Relaxed surfaces of BaSe3 (P-421m)

Miller indices refer to the conventional cell with roughly a = 7.3 Å, c = 4.2 Å. A slab's termination, or an adsorbate's site, needn't be the most stable one. Unless it was free, the lattice is the bulk crystal's, which may come from another functional.

A (100) slab (6 Ba and 18 Se atoms), relaxed in r2SCAN+rVV10 with the first 10 atoms held:
24
Lattice="4.2327 0 0 0 7.2968 0 0 0 36.8393" pbc="T T F"
Se 2.18 1.399 14.346
Se 2.052 5.047 15.197
Ba 0 0 16.595
Se 0.725 3.648 16.595
Se 2.052 2.25 17.994
Se 2.18 5.898 18.845
Se 3.508 0 20.244
Ba 0 3.648 20.244
Se 2.18 1.399 21.643
Se 2.052 5.047 22.494
Se 2.109 5.286 7.845
Se 0.75 3.862 9.138
Ba 0.032 7.233 9.52
Se 2.071 2.374 10.537
Se 2.194 5.882 11.61
Ba 0.017 3.603 12.903
Se 3.529 7.288 13
Se 0.704 3.64 23.839
Ba 4.216 7.252 23.936
Se 2.039 2.234 25.229
Se 2.161 6.023 26.302
Ba 4.201 3.584 27.319
Se 3.483 0.214 27.701
Se 2.123 1.637 28.994
